Relaxed point defects in BeCdSi2P4 (I-4)

Each is one defect in a periodic cell, named by the atoms that it adds and removes. Nearby atoms may have rearranged, and its site needn't be the most stable one. Unless it was free, the lattice is the bulk crystal's, which may come from another functional.

Rh in place of one Be atom (Be5Cd6P24RhSi12, charge -1), relaxed in HSE06:
48
Lattice="2.6878 -8.0634 -5.2333 2.6878 8.0634 -5.2333 8.0634 -2.6878 5.2333" pbc="T T T"
Rh 5.366 -0.02 -10.417
Cd 5.361 -2.653 -7.918
P 6.896 -4.054 -6.462
P 3.883 -1.236 -6.457
P 6.85 1.228 -6.47
P 9.282 -1.226 -6.441
P 3.901 4.072 -6.412
Be 8.097 -2.664 -5.254
Si 5.367 0.003 -5.255
Si 5.443 -5.293 -5.239
Be 2.68 -2.66 -5.209
Si 10.679 0.073 -5.214
Be 8.061 2.668 -5.246
Si 5.432 5.268 -5.23
P 9.477 -3.91 -4.056
P 6.625 -1.48 -4.066
P 11.891 -1.39 -4.086
P 4.221 6.747 -4.121
P 6.629 -6.837 -4.044
P 4.139 -3.871 -4.03
P 4.102 1.45 -4.03
P 9.451 1.515 -4.012
P 6.667 3.82 -4.022
Si 5.374 -8.097 -2.666
Cd 2.681 -5.403 -2.675
Cd 8.069 -5.381 -2.605
Si 5.398 -2.679 -2.61
Si 10.719 -2.662 -2.644
Cd 8.044 -0.013 -2.614
Si 5.364 2.661 -2.609
Cd 8.073 5.33 -2.56
Cd 2.653 -0.005 -2.546
Si 10.714 2.669 -2.546
P 9.534 -6.795 -1.151
P 6.591 -3.938 -1.178
P 4.171 -1.475 -1.178
P 9.511 -1.452 -1.174
P 6.509 1.358 -1.179
P 1.287 1.502 -1.087
P 9.455 3.841 -1.096
Si 8.046 -2.69 0.049
Be 5.341 -0.041 0.041
Be 10.731 -0.019 0.02
Si 7.983 2.6 0.01
P 9.283 1.174 1.221
P 9.283 -4.174 1.254
P 6.805 -1.223 1.26
Si 8.078 -0.017 2.706

Rh in place of one Be atom (Be5Cd6P24RhSi12, charge -2, atomic moments summing to 0.6 μB), relaxed in HSE06:
48
Lattice="2.6878 -8.0634 -5.2333 2.6878 8.0634 -5.2333 8.0634 -2.6878 5.2333" pbc="T T T"
Rh 5.376 -0.004 -10.441
Cd 5.361 -2.668 -7.912
Si 8.077 -0.056 -7.88
P 6.898 -4.065 -6.45
P 3.888 -1.232 -6.451
P 6.863 1.225 -6.469
P 9.297 -1.227 -6.418
P 3.894 4.109 -6.415
Si 5.419 -5.33 -5.278
Be 8.106 -2.669 -5.253
Si 5.377 0.006 -5.255
Be 8.064 2.661 -5.251
Be 2.683 -2.667 -5.222
Si 10.722 0.032 -5.182
Si 5.399 5.309 -5.198
P 6.618 -6.851 -4.052
P 9.496 -3.901 -4.059
P 6.63 -1.481 -4.06
P 4.199 6.774 -4.068
P 4.143 -3.884 -4.045
P 11.937 -1.408 -4.034
P 4.105 1.455 -4.046
P 9.467 1.5 -4.037
P 6.655 3.829 -4.048
Cd 2.686 -5.381 -2.649
Cd 8.085 -5.398 -2.628
Si 5.387 -2.684 -2.617
Si 10.731 -2.647 -2.637
Cd 2.666 -0.017 -2.572
Cd 8.054 -0.002 -2.618
Si 5.368 2.666 -2.618
Si 10.695 2.68 -2.571
Cd 8.052 5.343 -2.59
P 9.545 -6.814 -1.158
P 6.594 -3.949 -1.199
P 4.167 -1.476 -1.179
P 9.503 -1.455 -1.171
P 6.52 1.376 -1.186
P 1.275 1.484 -1.161
P 9.479 3.894 -1.163
Si 8.037 -2.693 0.04
Be 5.345 -0.031 0.026
Be 10.732 -0.002 0.002
Si 8.022 2.651 -0.042
P 9.282 -4.18 1.231
P 6.805 -1.213 1.242
P 9.28 1.203 1.181
Si 8.1 -0.002 2.667

Rh in place of one Be atom (Be5Cd6P24RhSi12, charge -3), relaxed in HSE06:
48
Lattice="2.6878 -8.0634 -5.2333 2.6878 8.0634 -5.2333 8.0634 -2.6878 5.2333" pbc="T T T"
Cd 5.365 -2.686 -7.907
Si 8.07 -0.071 -7.874
P 6.874 1.23 -6.468
P 6.899 -4.075 -6.433
P 3.896 -1.232 -6.449
P 9.3 -1.224 -6.408
P 3.875 4.143 -6.415
Si 5.402 -5.364 -5.304
Be 8.119 -2.67 -5.251
Si 5.386 0.009 -5.259
Rh 2.701 -8.045 -5.225
Be 2.687 -2.673 -5.231
Si 10.76 0.001 -5.163
Si 5.363 5.35 -5.182
P 6.611 -6.868 -4.058
P 4.147 -3.895 -4.052
P 9.521 -3.887 -4.06
P 6.637 -1.48 -4.059
P 4.112 1.46 -4.058
P 9.49 1.493 -4.055
P 6.632 3.842 -4.074
P 11.999 -1.422 -4.01
P 4.155 6.806 -4.045
Cd 2.684 -5.356 -2.619
Cd 8.101 -5.41 -2.648
Si 5.381 -2.686 -2.622
Si 10.762 -2.628 -2.64
Cd 2.677 -0.029 -2.599
Cd 8.069 0.008 -2.624
Si 5.37 2.675 -2.622
Si 10.674 2.708 -2.584
Cd 8.025 5.35 -2.615
P 9.559 -6.83 -1.166
P 6.597 -3.955 -1.212
P 4.167 -1.472 -1.182
P 9.505 -1.459 -1.175
P 1.27 1.447 -1.206
P 6.537 1.395 -1.196
P 9.509 3.971 -1.202
Si 8.064 2.703 -0.085
Be 5.381 -5.404 -0.021
Si 8.032 -2.689 0.034
Be 5.351 -0.019 0.011
Be 10.727 0.012 -0.006
P 9.28 -4.182 1.21
P 6.799 -1.206 1.23
P 9.271 1.222 1.157
Si 8.118 -0.012 2.649

Co in place of one Cd atom (Be6Cd5CoP24Si12, charge +1, atomic moments summing to 1.9 μB), loosely relaxed in r2SCAN:
48
Lattice="2.6878 -8.0634 -5.2333 2.6878 8.0634 -5.2333 8.0634 -2.6878 5.2333" pbc="T T T"
Cd 5.379 -2.679 -7.848
Co 5.379 2.678 -7.845
P 6.719 1.355 -6.555
P 4.028 3.999 -6.564
P 6.834 -4.119 -6.405
P 3.89 -1.275 -6.405
P 9.249 -1.221 -6.406
Si 5.344 0.021 -5.255
Be 2.726 2.675 -5.268
Be 2.721 -8.042 -5.211
Si 5.349 -5.388 -5.233
Be 8.052 -2.678 -5.231
P 9.555 -3.863 -4.066
P 6.581 -1.486 -4.061
P 9.471 1.458 -4.066
P 4.128 6.828 -4.059
P 6.641 -6.827 -4.046
P 4.101 1.464 -4.021
P 6.625 3.906 -4.009
P 4 -4.047 -3.904
P 12.118 -1.34 -3.908
Si 5.37 -8.035 -2.66
Cd 8.087 -5.326 -2.647
Si 5.328 -2.705 -2.628
Si 10.794 -2.667 -2.609
Cd 2.683 -0.03 -2.614
Cd 8.045 -0.03 -2.633
Si 5.359 2.683 -2.608
Cd 8.069 5.374 -2.586
P 9.555 -6.802 -1.227
P 6.576 -3.938 -1.205
P 4.177 -1.435 -1.177
P 9.544 -1.437 -1.198
P 1.203 1.43 -1.207
P 6.594 1.436 -1.197
P 9.593 3.916 -1.181
Si 8.086 -8.038 -0.007
Be 5.329 -5.358 -0.036
Be 10.727 -5.408 0.016
Si 2.707 -2.716 -0.028
Si 8.057 -2.689 -0.017
Be 5.396 0.006 0.004
Si 8.084 2.686 -0.019
P 9.311 -4.166 1.179
P 6.81 -1.228 1.198
P 9.347 1.219 1.169
Si 8.082 -5.41 2.568
Si 8.085 0 2.582

Co in place of one Cd atom (Be6Cd5CoP24Si12, charge +3), relaxed in r2SCAN:
48
Lattice="2.6878 -8.0634 -5.2333 2.6878 8.0634 -5.2333 8.0634 -2.6878 5.2333" pbc="T T T"
Cd 5.397 -2.693 -7.833
Co 5.385 2.676 -7.763
P 4.017 4.012 -6.656
P 6.71 1.319 -6.641
P 6.828 -4.123 -6.361
P 3.89 -1.327 -6.375
P 9.259 -1.228 -6.368
Be 2.72 2.644 -5.272
Si 5.358 -5.44 -5.22
Be 8.054 -2.681 -5.208
Si 5.304 0 -5.244
P 9.627 -3.817 -4.076
P 6.546 -1.518 -4.052
P 9.427 1.461 -4.086
P 4.142 6.8 -4.056
P 6.685 -6.824 -4.031
P 4.104 1.474 -4.023
P 6.616 3.898 -4.01
P 3.925 -4.117 -3.819
P 12.205 -1.279 -3.818
Si 5.424 -8.08 -2.694
Cd 8.124 -5.283 -2.657
Si 5.307 -2.702 -2.571
Cd 2.688 -0.038 -2.625
Cd 8.033 -0.04 -2.632
Si 5.351 2.686 -2.59
Cd 8.069 5.378 -2.591
Si 10.815 -2.674 -2.54
P 9.572 -6.806 -1.245
P 6.594 -3.94 -1.201
P 4.172 -1.408 -1.156
P 9.54 -1.426 -1.199
P 1.211 1.424 -1.211
P 6.602 1.44 -1.201
P 9.61 3.936 -1.169
Be 5.314 -5.321 -0.062
Si 8.092 -7.99 -0.008
Be 10.669 -5.427 0.029
Si 2.728 -2.723 -0.042
Si 8.053 -2.666 -0.014
Be 0.09 0.017 0.02
Be 5.429 0.017 0.002
Si 8.106 2.683 -0.032
P 9.302 -4.153 1.17
P 6.81 -1.22 1.204
P 9.38 1.226 1.157
Si 8.032 -5.374 2.524
Si 8.112 -0.003 2.563

Co in place of one Cd atom (Be6Cd5CoP24Si12, charge -1, atomic moments summing to 1.8 μB), loosely relaxed in r2SCAN:
48
Lattice="2.6878 -8.0634 -5.2333 2.6878 8.0634 -5.2333 8.0634 -2.6878 5.2333" pbc="T T T"
Cd 5.383 -2.672 -7.863
Co 5.287 2.639 -7.902
P 6.705 1.423 -6.59
P 4.065 4.003 -6.577
P 6.827 -4.119 -6.413
P 3.91 -1.263 -6.405
P 9.258 -1.218 -6.423
Si 5.392 0.051 -5.282
Be 2.751 2.698 -5.279
Be 8.018 2.679 -5.275
Be 2.705 -8.045 -5.204
Si 5.332 -5.357 -5.186
Be 2.707 -2.733 -5.172
Be 8.058 -2.675 -5.235
P 9.532 -3.887 -4.058
P 6.582 -1.486 -4.066
P 9.5 1.469 -4.06
P 4.146 6.851 -4.05
P 6.624 -6.839 -4.041
P 12.089 -1.408 -3.968
P 4.117 1.467 -4.031
P 6.615 3.905 -4.028
P 3.98 -4.064 -3.846
Cd 8.053 -0.027 -2.65
Si 5.342 -8.003 -2.604
Cd 8.075 -5.359 -2.632
Si 5.327 -2.717 -2.627
Si 10.792 -2.686 -2.614
Cd 2.691 -0.018 -2.618
Si 10.79 2.645 -2.618
Si 5.359 2.692 -2.605
Cd 8.058 5.374 -2.599
P 9.557 -6.799 -1.212
P 6.586 -3.931 -1.207
P 4.176 -1.436 -1.188
P 9.553 -1.433 -1.211
P 1.224 1.431 -1.2
P 6.597 1.434 -1.208
P 9.577 3.92 -1.196
Si 8.094 -8.063 0.01
Si 2.681 -2.71 -0.041
Si 8.068 -2.688 -0.018
Be 5.383 0.004 0.007
Si 8.079 2.689 -0.018
P 9.307 -4.167 1.186
P 6.826 -1.218 1.201
P 9.335 1.215 1.171
Si 8.089 0.001 2.615

Co in place of one Cd atom (Be6Cd5CoP24Si12, charge -2, atomic moments summing to 1.1 μB), loosely relaxed in r2SCAN:
48
Lattice="2.6878 -8.0634 -5.2333 2.6878 8.0634 -5.2333 8.0634 -2.6878 5.2333" pbc="T T T"
Be 5.372 0.051 -10.398
Cd 5.389 -2.673 -7.867
P 6.669 1.453 -6.64
P 4.059 3.931 -6.607
P 6.847 -4.128 -6.43
P 3.913 -1.256 -6.413
P 9.269 -1.207 -6.425
Si 5.412 0.067 -5.312
Be 2.756 2.701 -5.288
Be 8.003 2.67 -5.308
Si 5.318 -5.343 -5.201
Be 2.722 -2.733 -5.177
Be 8.069 -2.673 -5.244
P 6.609 -6.835 -4.051
P 9.544 -3.872 -4.057
P 6.598 -1.484 -4.08
P 9.499 1.464 -4.078
P 6.62 3.903 -4.059
P 4.147 6.849 -4.064
P 4.128 1.469 -4.045
P 3.999 -4.045 -3.866
P 12.166 -1.336 -3.873
Co 2.669 -5.339 -2.698
Cd 8.064 -0.032 -2.654
Si 5.326 -7.999 -2.604
Cd 8.083 -5.365 -2.645
Si 5.344 -2.716 -2.646
Si 10.817 -2.65 -2.623
Cd 2.692 -0.007 -2.624
Si 10.786 2.617 -2.608
Si 5.376 2.694 -2.624
Cd 8.051 5.363 -2.603
P 9.558 -6.8 -1.208
P 6.591 -3.936 -1.215
P 4.17 -1.45 -1.205
P 9.551 -1.441 -1.2
P 1.211 1.43 -1.201
P 6.598 1.427 -1.215
P 9.58 3.919 -1.191
Si 2.658 -2.741 -0.082
Si 8.126 -8.086 0.037
Si 8.071 -2.7 -0.013
Be 5.366 -0.001 0.002
Si 8.073 2.692 -0.019
P 9.307 -4.18 1.195
P 6.82 -1.222 1.198
P 9.327 1.215 1.166
Si 8.083 0.004 2.613

Co in place of one Cd atom (Be6Cd5CoP24Si12, atomic moments summing to 2.5 μB), loosely relaxed in r2SCAN:
48
Lattice="2.6878 -8.0634 -5.2333 2.6878 8.0634 -5.2333 8.0634 -2.6878 5.2333" pbc="T T T"
Cd 5.377 -2.683 -7.859
Co 5.373 2.678 -7.854
P 6.723 1.337 -6.563
P 4.019 4.021 -6.567
P 6.833 -4.117 -6.414
P 3.899 -1.276 -6.41
P 9.267 -1.232 -6.416
Si 5.355 0.016 -5.253
Be 2.721 2.687 -5.269
Be 2.71 -8.03 -5.196
Si 5.353 -5.385 -5.221
Be 2.677 -2.724 -5.199
Be 8.064 -2.682 -5.23
P 9.555 -3.866 -4.055
P 6.584 -1.497 -4.063
P 9.479 1.467 -4.064
P 4.136 6.836 -4.052
P 6.639 -6.838 -4.046
P 4.112 1.472 -4.033
P 6.621 3.898 -4.028
P 4.017 -4.034 -3.916
P 12.097 -1.352 -3.918
Si 5.374 -8.036 -2.633
Cd 8.085 -5.341 -2.644
Si 5.332 -2.706 -2.616
Si 10.79 -2.671 -2.593
Cd 2.683 -0.02 -2.628
Cd 8.046 -0.028 -2.642
Si 5.36 2.688 -2.606
Cd 8.064 5.369 -2.603
P 9.55 -6.795 -1.225
P 6.584 -3.936 -1.213
P 4.167 -1.433 -1.192
P 9.538 -1.433 -1.203
P 1.219 1.426 -1.208
P 6.596 1.435 -1.208
P 9.577 3.929 -1.182
Si 8.086 -8.042 -0.002
Be 5.338 -5.372 -0.042
Si 2.696 -2.71 -0.028
Si 8.058 -2.689 -0.013
Be 5.389 0.004 0.003
Si 8.076 2.689 -0.017
P 9.302 -4.169 1.182
P 6.818 -1.221 1.197
P 9.329 1.215 1.174
Si 8.075 -5.402 2.596
Si 8.081 -0.003 2.608

Co in place of one Cd atom (Be6Cd5CoP24Si12, charge +2, atomic moments summing to 1.2 μB), loosely relaxed in r2SCAN:
48
Lattice="2.6878 -8.0634 -5.2333 2.6878 8.0634 -5.2333 8.0634 -2.6878 5.2333" pbc="T T T"
Cd 5.386 -2.695 -7.844
Co 5.386 2.683 -7.838
P 6.711 1.336 -6.632
P 4.018 4.006 -6.635
P 6.834 -4.126 -6.386
P 3.885 -1.318 -6.385
P 9.26 -1.237 -6.381
Si 5.325 0.011 -5.27
Be 2.725 2.656 -5.285
Be 2.756 -8.049 -5.193
Si 5.366 -5.409 -5.204
Be 8.053 -2.686 -5.218
P 9.562 -3.868 -4.059
P 6.591 -1.472 -4.068
P 9.447 1.476 -4.086
P 4.144 6.802 -4.056
P 6.672 -6.832 -4.031
P 4.101 1.466 -4.037
P 6.621 3.902 -4.022
P 4.01 -4.054 -3.826
P 12.127 -1.342 -3.809
Si 5.409 -8.069 -2.677
Cd 8.101 -5.326 -2.623
Si 5.347 -2.665 -2.613
Si 10.778 -2.704 -2.572
Cd 2.688 -0.018 -2.612
Cd 8.052 -0.021 -2.634
Si 5.355 2.681 -2.612
Cd 8.072 5.371 -2.592
P 9.568 -6.811 -1.206
P 6.587 -3.92 -1.207
P 4.186 -1.408 -1.169
P 9.538 -1.439 -1.201
P 1.213 1.427 -1.181
P 6.603 1.444 -1.201
P 9.598 3.928 -1.163
Be 5.317 -5.331 -0.072
Si 2.723 -2.719 -0.058
Si 8.085 -8.023 0.014
Be 10.701 -5.418 0.046
Si 8.058 -2.672 -0.006
Be 5.422 0.018 0.005
Si 8.093 2.682 -0.015
P 9.31 -4.15 1.185
P 6.815 -1.217 1.209
P 9.361 1.208 1.162
Si 8.052 -5.381 2.545
Si 8.104 -0.005 2.593

Co in place of one Cd atom (Be6Cd5CoP24Si12, charge +2, atomic moments summing to 1.5 μB), loosely relaxed in HSE06:
48
Lattice="2.6878 -8.0634 -5.2333 2.6878 8.0634 -5.2333 8.0634 -2.6878 5.2333" pbc="T T T"
Cd 5.384 -2.698 -7.848
P 6.769 1.289 -6.568
P 3.972 4.049 -6.558
P 6.858 -4.127 -6.394
P 3.885 -1.302 -6.395
P 9.267 -1.237 -6.393
Si 5.348 0.005 -5.269
Be 2.717 2.678 -5.271
Be 2.729 -8.05 -5.203
Si 5.376 -5.388 -5.21
Be 8.06 -2.674 -5.228
P 9.534 -3.872 -4.052
P 6.609 -1.471 -4.062
P 4.11 1.469 -4.052
P 9.455 1.477 -4.068
P 4.134 6.816 -4.055
P 6.668 -6.845 -4.035
P 6.624 3.896 -4.041
P 4.055 -4.013 -3.913
P 12.086 -1.401 -3.885
Si 5.396 -8.071 -2.664
Co 2.699 -5.374 -2.609
Cd 8.095 -5.352 -2.615
Si 5.353 -2.677 -2.634
Si 10.768 -2.693 -2.584
Cd 2.692 -0.005 -2.615
Cd 8.054 -0.014 -2.623
Si 5.365 2.683 -2.628
Cd 8.07 5.369 -2.602
P 9.57 -6.818 -1.183
P 6.585 -3.923 -1.202
P 4.186 -1.425 -1.178
P 9.547 -1.431 -1.188
P 1.211 1.43 -1.171
P 6.589 1.445 -1.188
P 9.583 3.932 -1.17
Be 5.339 -5.341 -0.056
Si 8.081 -8.04 0.023
Be 10.722 -5.403 0.036
Si 2.7 -2.71 -0.048
Si 8.068 -2.675 -0.007
Be 5.403 0.009 0.001
Si 8.086 2.685 -0.006
P 9.314 -4.154 1.189
P 6.811 -1.218 1.201
P 9.348 1.202 1.176
Si 8.062 -5.382 2.57
Si 8.09 -0.007 2.596

Co in place of one Cd atom (Be6Cd5CoP24Si12, charge +1, atomic moments summing to 2 μB), relaxed in HSE06:
48
Lattice="2.6878 -8.0634 -5.2333 2.6878 8.0634 -5.2333 8.0634 -2.6878 5.2333" pbc="T T T"
Cd 5.378 -2.686 -7.852
Co 5.378 2.682 -7.847
P 6.763 1.322 -6.525
P 3.985 4.04 -6.53
P 6.848 -4.123 -6.407
P 3.886 -1.268 -6.41
P 9.26 -1.231 -6.413
Si 5.362 0.015 -5.264
Be 2.718 2.687 -5.266
Be 2.705 -8.045 -5.212
Si 5.357 -5.378 -5.227
Be 2.68 -2.711 -5.218
Be 8.06 -2.678 -5.238
P 9.531 -3.875 -4.056
P 6.597 -1.484 -4.062
P 9.477 1.465 -4.06
P 4.126 6.834 -4.056
P 6.638 -6.837 -4.042
P 4.108 1.467 -4.038
P 6.628 3.901 -4.029
P 4.03 -4.005 -3.946
P 12.09 -1.377 -3.944
Si 5.367 -8.044 -2.644
Cd 8.082 -5.348 -2.633
Si 5.342 -2.704 -2.641
Si 10.785 -2.671 -2.624
Cd 2.685 -0.016 -2.617
Cd 8.049 -0.021 -2.631
Si 5.364 2.686 -2.624
Cd 8.066 5.372 -2.598
P 9.558 -6.811 -1.202
P 6.572 -3.936 -1.196
P 4.18 -1.439 -1.18
P 9.55 -1.437 -1.194
P 1.2 1.434 -1.191
P 6.584 1.439 -1.193
P 9.58 3.929 -1.183
Si 8.082 -8.057 0.004
Be 5.343 -5.372 -0.032
Si 2.692 -2.711 -0.03
Si 8.062 -2.688 -0.015
Be 5.387 0.006 -0.001
Si 8.078 2.69 -0.018
P 9.314 -4.167 1.184
P 6.806 -1.222 1.192
P 9.338 1.214 1.172
Si 8.075 -5.401 2.586
Si 8.078 -0.001 2.584

Co in place of one Cd atom (Be6Cd5CoP24Si12, atomic moments summing to 2.6 μB), loosely relaxed in HSE06:
48
Lattice="2.6878 -8.0634 -5.2333 2.6878 8.0634 -5.2333 8.0634 -2.6878 5.2333" pbc="T T T"
Cd 5.376 -2.687 -7.861
Co 5.372 2.679 -7.856
P 6.763 1.314 -6.527
P 3.984 4.05 -6.53
P 6.843 -4.12 -6.417
P 3.895 -1.27 -6.416
P 9.269 -1.242 -6.418
Si 5.366 0.011 -5.258
Be 2.712 2.692 -5.257
Be 2.705 -8.036 -5.201
Si 5.357 -5.376 -5.225
Be 2.682 -2.711 -5.206
Be 8.064 -2.684 -5.23
P 9.539 -3.876 -4.053
P 6.593 -1.493 -4.063
P 9.49 1.47 -4.061
P 4.138 6.844 -4.051
P 6.631 -6.844 -4.05
P 4.048 -3.995 -3.954
P 12.066 -1.388 -3.957
P 4.12 1.474 -4.044
P 6.62 3.896 -4.042
Si 5.375 -8.042 -2.622
Cd 8.079 -5.355 -2.639
Si 5.343 -2.703 -2.619
Si 10.781 -2.672 -2.602
Cd 2.684 -0.014 -2.628
Cd 8.05 -0.022 -2.639
Si 5.368 2.687 -2.61
Si 10.759 2.665 -2.626
Cd 8.064 5.368 -2.609
P 9.551 -6.799 -1.21
P 6.581 -3.941 -1.21
P 4.17 -1.433 -1.192
P 9.543 -1.431 -1.2
P 1.215 1.43 -1.201
P 6.591 1.433 -1.202
P 9.573 3.94 -1.186
Si 8.08 -8.053 -0.004
Be 5.352 -5.376 -0.028
Si 2.688 -2.703 -0.027
Si 8.061 -2.691 -0.017
Be 5.385 0.003 0.005
Si 8.074 2.692 -0.02
P 9.302 -4.172 1.184
P 6.818 -1.22 1.191
P 9.318 1.211 1.176
Si 8.073 -0.003 2.612

Co in place of one Cd atom (Be6Cd5CoP24Si12, charge -1, atomic moments summing to 1.9 μB), loosely relaxed in HSE06:
48
Lattice="2.6878 -8.0634 -5.2333 2.6878 8.0634 -5.2333 8.0634 -2.6878 5.2333" pbc="T T T"
Cd 5.381 -2.677 -7.863
Co 5.297 2.645 -7.905
Si 8.027 0.054 -7.831
P 6.734 1.393 -6.556
P 4.03 4.025 -6.545
P 6.84 -4.121 -6.415
P 3.906 -1.257 -6.409
P 9.259 -1.222 -6.424
Si 5.402 0.043 -5.283
Be 2.741 2.707 -5.268
Be 8.029 2.671 -5.266
Be 2.701 -8.044 -5.204
Si 5.337 -5.351 -5.197
Be 2.713 -2.722 -5.179
Be 8.061 -2.675 -5.235
P 6.591 -1.487 -4.066
P 9.507 1.469 -4.057
P 4.144 6.856 -4.05
P 6.616 -6.846 -4.047
P 9.522 -3.888 -4.049
P 12.068 -1.424 -3.989
P 4.127 1.472 -4.043
P 6.615 3.902 -4.043
P 4.016 -4.029 -3.896
Cd 8.069 -5.371 -2.628
Si 5.337 -2.716 -2.633
Si 10.789 -2.679 -2.619
Cd 2.692 -0.012 -2.623
Cd 8.056 -0.023 -2.645
Si 10.785 2.645 -2.605
Si 5.367 2.692 -2.611
Cd 8.055 5.372 -2.606
P 9.556 -6.802 -1.198
P 6.582 -3.937 -1.204
P 4.178 -1.438 -1.192
P 9.558 -1.432 -1.204
P 1.219 1.433 -1.197
P 6.591 1.432 -1.202
P 9.571 3.929 -1.196
Si 8.091 -8.073 0.01
Si 2.674 -2.706 -0.043
Si 8.07 -2.693 -0.019
Be 5.377 0.002 0.009
Si 8.073 2.693 -0.016
P 9.306 -4.173 1.19
P 6.826 -1.219 1.194
P 9.323 1.212 1.174
Si 8.079 0.002 2.618

Co in place of one Cd atom (Be6Cd5CoP24Si12, charge -2, atomic moments summing to 1.6 μB), loosely relaxed in HSE06:
48
Lattice="2.6878 -8.0634 -5.2333 2.6878 8.0634 -5.2333 8.0634 -2.6878 5.2333" pbc="T T T"
Be 5.373 0.056 -10.405
Cd 5.387 -2.679 -7.862
Si 8.001 0.04 -7.852
P 6.721 1.373 -6.576
P 4.014 3.965 -6.589
P 6.861 -4.129 -6.432
P 3.908 -1.253 -6.415
P 9.262 -1.225 -6.441
Si 5.414 0.046 -5.287
Be 2.736 2.705 -5.279
Si 5.354 5.311 -5.306
Si 5.339 -5.345 -5.2
Be 2.707 -2.713 -5.203
Be 8.067 -2.671 -5.246
Si 10.782 -0.038 -5.196
P 6.617 -1.474 -4.074
P 4.129 1.477 -4.051
P 9.495 1.477 -4.085
P 6.634 3.886 -4.082
P 4.127 6.851 -4.08
P 6.61 -6.85 -4.049
P 9.524 -3.868 -4.049
P 4.052 -3.97 -3.938
P 12.12 -1.367 -3.911
Co 2.724 -5.337 -2.72
Cd 8.079 -5.373 -2.638
Si 5.365 -2.704 -2.639
Si 10.803 -2.655 -2.622
Cd 2.688 0.006 -2.619
Cd 8.072 -0.014 -2.643
Si 10.77 2.631 -2.609
Si 5.389 2.696 -2.629
Cd 8.053 5.353 -2.614
P 9.547 -6.817 -1.196
P 6.592 -3.934 -1.206
P 4.169 -1.457 -1.205
P 9.55 -1.446 -1.196
P 1.212 1.445 -1.18
P 6.597 1.437 -1.204
P 9.574 3.92 -1.191
Be 5.324 -5.388 -0.066
Si 8.066 -2.694 -0.001
Be 5.366 0.004 -0.005
Si 8.077 2.697 -0.004
P 9.307 -4.176 1.198
P 6.811 -1.211 1.196
P 9.328 1.204 1.168
Si 8.081 0.003 2.618

Co in place of one Cd atom (Be6Cd5CoP24Si12, charge +3), relaxed in HSE06:
48
Lattice="2.6878 -8.0634 -5.2333 2.6878 8.0634 -5.2333 8.0634 -2.6878 5.2333" pbc="T T T"
Cd 5.395 -2.696 -7.83
Co 5.385 2.676 -7.701
P 3.983 4.051 -6.662
P 6.745 1.28 -6.642
P 6.828 -4.131 -6.359
P 3.887 -1.323 -6.372
P 9.264 -1.23 -6.351
Be 2.723 2.649 -5.281
Be 2.782 -8.039 -5.208
Si 5.353 -5.445 -5.211
Be 8.051 -2.689 -5.207
Si 5.313 -0.006 -5.246
P 9.624 -3.812 -4.073
P 6.545 -1.529 -4.055
P 9.418 1.462 -4.092
P 4.139 6.798 -4.064
P 6.695 -6.829 -4.038
P 4.104 1.477 -4.038
P 6.616 3.897 -4.018
P 3.907 -4.134 -3.808
P 12.219 -1.265 -3.798
Si 5.444 -8.101 -2.711
Cd 8.123 -5.278 -2.658
Si 5.296 -2.715 -2.576
Cd 2.691 -0.035 -2.632
Cd 8.023 -0.045 -2.632
Si 5.349 2.684 -2.597
Cd 8.069 5.376 -2.597
Si 10.821 -2.665 -2.542
P 9.579 -6.806 -1.239
P 6.587 -3.941 -1.197
P 4.176 -1.407 -1.157
P 9.545 -1.421 -1.198
P 1.203 1.427 -1.205
P 6.602 1.448 -1.198
P 9.613 3.942 -1.157
Be 5.312 -5.321 -0.066
Si 2.728 -2.723 -0.053
Si 8.105 -7.988 0.003
Be 10.668 -5.424 0.03
Si 8.053 -2.662 -0.022
Be 5.434 0.018 -0.005
Si 8.105 2.686 -0.025
P 9.3 -4.149 1.159
P 6.805 -1.218 1.2
P 9.384 1.223 1.151
Si 8.014 -5.354 2.505
Si 8.111 -0.002 2.556

Co in place of one Cd atom (Be6Cd5CoP24Si12, charge -3), relaxed in HSE06:
48
Lattice="2.6878 -8.0634 -5.2333 2.6878 8.0634 -5.2333 8.0634 -2.6878 5.2333" pbc="T T T"
Be 5.347 0.078 -10.371
Cd 5.379 -2.66 -7.857
Si 7.991 0.066 -7.807
P 4.058 3.924 -6.657
P 6.677 1.475 -6.644
P 6.831 -4.124 -6.405
P 3.907 -1.232 -6.395
P 9.254 -1.193 -6.402
Si 5.421 0.099 -5.325
Be 2.757 2.715 -5.312
Be 7.994 2.66 -5.295
Si 5.311 5.305 -5.323
Be 8.057 -2.665 -5.238
Si 5.283 -5.32 -5.139
Be 2.727 -2.739 -5.146
Si 10.826 -0.038 -5.14
P 6.567 -1.5 -4.074
P 4.117 1.489 -4.055
P 9.491 1.474 -4.058
P 6.606 3.897 -4.061
P 4.134 6.866 -4.064
P 6.594 -6.836 -4.03
P 9.529 -3.855 -4.037
P 3.908 -4.068 -3.811
P 12.211 -1.293 -3.82
Cd 8.037 -0.035 -2.657
Co 2.677 -5.37 -2.621
Cd 8.074 -5.364 -2.618
Si 5.308 -2.747 -2.65
Si 10.836 -2.621 -2.623
Cd 2.688 0.009 -2.616
Si 10.779 2.623 -2.584
Si 5.355 2.706 -2.614
Cd 8.019 5.377 -2.596
P 9.551 -6.799 -1.172
P 6.567 -3.935 -1.19
P 4.154 -1.463 -1.195
P 9.54 -1.435 -1.194
P 1.202 1.443 -1.178
P 6.582 1.44 -1.201
P 9.561 3.938 -1.178
Si 8.06 -2.697 -0.001
Be 5.34 0.005 0.007
Si 8.059 2.709 0.001
P 9.295 -4.175 1.205
P 6.805 -1.208 1.207
P 9.318 1.216 1.17
Si 8.069 0.015 2.633
